Relaxed structures: Fm-3m Ag(111) on Pa-3 PdAs2(100)

15 cells of Ag(111) on 3 of PdAs2(100), with [10-1] along [011]; the film is strained by +2.0% and −1.9% in the plane and +0.1% along its normal. The learned potential PET-MAD placed the film on the substrate, for up to three pairs of terminations. DFT then relaxed up to 6 Å on each side of the interface, with the rest of the substrate held and the rest of the film rigid, and the same atoms of each slab alone.

The interface (Ag75As48Pd24), relaxed in r2SCAN+rVV10:
147
Lattice="6.01 6.01 0 -12.0201 6.01 0 0 0 35.84" pbc="T T F"
As -0.776 0.868 7.015
As -2.233 3.872 7.013
As 3.777 3.872 7.013
As -6.786 6.878 7.015
As -0.776 6.878 7.015
As -2.233 9.882 7.013
Pd -6.056 3.07 7.766
Pd -0.046 3.07 7.766
Pd -8.971 6.071 7.768
Pd -2.961 6.071 7.768
Pd 3.049 6.071 7.768
Pd -6.056 9.08 7.766
As -3.692 2.389 8.241
As 2.318 2.389 8.241
As -5.325 5.396 8.241
As 0.685 5.396 8.241
As -3.692 8.399 8.241
As -5.325 11.406 8.241
As -0.708 2.295 9.997
As -8.307 5.301 10.001
As -2.297 5.301 10.001
As 3.713 5.301 10.001
As -6.718 8.305 9.997
As -0.708 8.305 9.997
Pd -3.015 2.997 10.669
Pd 2.995 2.997 10.669
Pd -6 6.003 10.671
Pd 0.011 6.003 10.671
Pd -3.015 9.007 10.669
Pd -5.999 12.013 10.671
As -5.3 3.709 11.352
As 0.71 3.709 11.352
As -9.723 6.715 11.353
As -3.713 6.715 11.353
As 2.297 6.715 11.353
As -5.3 9.719 11.352
As -0.702 0.696 12.976
As -2.32 3.692 12.988
As 3.688 3.69 12.982
As -6.695 6.692 12.984
As -0.69 6.703 12.984
As -2.302 9.709 12.975
Pd -6.033 8.987 13.643
Pd -0.022 2.989 13.662
Pd -9 5.998 13.653
Pd -2.994 5.987 13.659
Pd 3.007 5.982 13.667
Pd -0.003 8.999 13.668
As 0.692 5.285 14.343
As -9.729 8.29 14.342
As -3.72 8.282 14.292
As -5.302 11.289 14.289
As -3.713 2.273 14.354
As -5.305 5.292 14.359
As -0.747 2.318 16.009
As -2.292 5.324 16.042
As 3.712 5.308 16.03
As -8.28 5.357 16.011
As -6.724 8.338 16.016
As -0.71 8.334 16.013
Pd -2.988 9.086 16.543
Pd -0.009 0.041 16.562
Pd 3.007 3.031 16.659
Pd -3.013 3.05 16.666
Pd -0.015 6.049 16.652
Pd -6.003 6.078 16.673
As -5.233 9.84 17.149
As 2.244 6.796 17.227
As -3.698 6.87 17.245
As -5.306 3.802 17.288
As 0.716 3.772 17.258
As -9.779 6.788 17.259
Ag -7.516 7.565 19.104
Ag 3.765 4.401 19.226
Ag -1.034 3.21 19.298
Ag -6.784 4.753 19.326
Ag -1.886 5.991 19.256
Ag -0.225 0.389 19.384
Ag 1.77 2.442 19.445
Ag 0.921 5.309 19.449
Ag 0.066 8.007 19.359
Ag -2.748 8.746 19.37
Ag -3.788 3.922 19.46
Ag -9.499 5.513 19.511
Ag -4.819 6.71 19.538
Ag 3.067 7.197 19.559
Ag -5.573 9.549 19.605
Ag -2.225 4.347 21.73
Ag -7.83 5.965 21.727
Ag -0.267 6.375 21.747
Ag -3.051 7.126 21.742
Ag -8.599 8.771 21.695
Ag -1.075 9.154 21.731
Ag -1.396 1.582 21.782
Ag -4.263 2.337 21.794
Ag 0.583 3.576 21.755
Ag -5.059 5.105 21.791
Ag 2.583 5.541 21.767
Ag -10.64 6.782 21.782
Ag -5.872 7.936 21.81
Ag -3.837 9.944 21.799
Ag -6.665 10.817 21.785
Ag 0.183 1.918 24.104
Ag -2.622 2.719 24.104
Ag -5.426 3.52 24.104
Ag 2.186 3.921 24.104
Ag -8.231 4.322 24.104
Ag -0.618 4.722 24.104
Ag -3.423 5.524 24.104
Ag 4.19 5.924 24.104
Ag -6.228 6.325 24.104
Ag 1.385 6.726 24.104
Ag -9.032 7.126 24.104
Ag -1.42 7.527 24.104
Ag -4.224 8.328 24.104
Ag -7.029 9.13 24.104
Ag -5.026 11.133 24.104
Ag -0.189 0.287 26.445
Ag 1.815 2.29 26.445
Ag -0.99 3.091 26.445
Ag -3.795 3.893 26.445
Ag 3.818 4.293 26.445
Ag -6.599 4.694 26.445
Ag 1.014 5.095 26.445
Ag -9.404 5.495 26.445
Ag -1.791 5.896 26.445
Ag -4.596 6.697 26.445
Ag 3.017 7.098 26.445
Ag -7.401 7.499 26.445
Ag 0.212 7.899 26.445
Ag -2.592 8.701 26.445
Ag -5.397 9.502 26.445
Ag -1.367 1.463 28.806
Ag -4.171 2.264 28.806
Ag 0.637 3.466 28.806
Ag -2.168 4.268 28.806
Ag -4.973 5.069 28.806
Ag 2.64 5.47 28.806
Ag -7.777 5.87 28.806
Ag -0.165 6.271 28.806
Ag -10.582 6.672 28.806
Ag -2.969 7.072 28.806
Ag -5.774 7.874 28.806
Ag -8.579 8.675 28.806
Ag -0.966 9.076 28.806
Ag -3.771 9.877 28.806
Ag -6.575 10.678 28.806

The strained slab of Fm-3m Ag(111) alone (Ag75), relaxed in r2SCAN+rVV10:
75
Lattice="6.01 6.01 0 -12.0201 6.01 0 0 0 23.04" pbc="T T F"
Ag -0.268 0.373 6.82
Ag 1.735 2.376 6.82
Ag -1.073 3.178 6.82
Ag -3.875 3.976 6.819
Ag 3.739 4.38 6.819
Ag -6.675 4.776 6.819
Ag 0.934 5.18 6.821
Ag -9.482 5.582 6.82
Ag -1.872 5.981 6.82
Ag -4.678 6.78 6.82
Ag 2.938 7.183 6.82
Ag -7.483 7.59 6.816
Ag 0.132 7.983 6.818
Ag -2.674 8.786 6.82
Ag -5.476 9.588 6.819
Ag -1.44 1.544 9.178
Ag -4.246 2.346 9.179
Ag 0.563 3.548 9.179
Ag -2.241 4.349 9.179
Ag -5.047 5.151 9.179
Ag 2.566 5.55 9.178
Ag -7.847 5.954 9.176
Ag -0.239 6.353 9.18
Ag -10.655 6.753 9.18
Ag -3.044 7.155 9.179
Ag -5.846 7.957 9.179
Ag -8.652 8.756 9.18
Ag -1.039 9.158 9.179
Ag -3.845 9.961 9.179
Ag -6.648 10.759 9.179
Ag 0.198 1.911 11.521
Ag -2.607 2.713 11.521
Ag -5.412 3.514 11.521
Ag 2.201 3.915 11.521
Ag -8.216 4.316 11.521
Ag -0.603 4.716 11.521
Ag -3.408 5.518 11.521
Ag 4.205 5.918 11.521
Ag -6.213 6.319 11.521
Ag 1.4 6.72 11.521
Ag -9.018 7.12 11.521
Ag -1.405 7.521 11.521
Ag -4.21 8.322 11.521
Ag -7.014 9.123 11.521
Ag -5.011 11.127 11.521
Ag -0.174 0.28 13.863
Ag 1.83 2.284 13.863
Ag -0.975 3.085 13.863
Ag -3.78 3.886 13.863
Ag 3.833 4.287 13.863
Ag -6.584 4.688 13.863
Ag 1.028 5.088 13.863
Ag -9.389 5.489 13.863
Ag -1.776 5.89 13.863
Ag -4.581 6.691 13.863
Ag 3.032 7.092 13.863
Ag -7.386 7.492 13.863
Ag 0.227 7.893 13.863
Ag -2.578 8.694 13.863
Ag -5.382 9.496 13.863
Ag -1.352 1.457 16.224
Ag -4.156 2.258 16.224
Ag 0.652 3.46 16.224
Ag -2.153 4.262 16.224
Ag -4.958 5.063 16.224
Ag 2.655 5.464 16.224
Ag -7.762 5.864 16.224
Ag -0.15 6.265 16.224
Ag -10.567 6.666 16.224
Ag -2.954 7.066 16.224
Ag -5.759 7.868 16.224
Ag -8.564 8.669 16.224
Ag -0.951 9.07 16.224
Ag -3.756 9.871 16.224
Ag -6.56 10.672 16.224
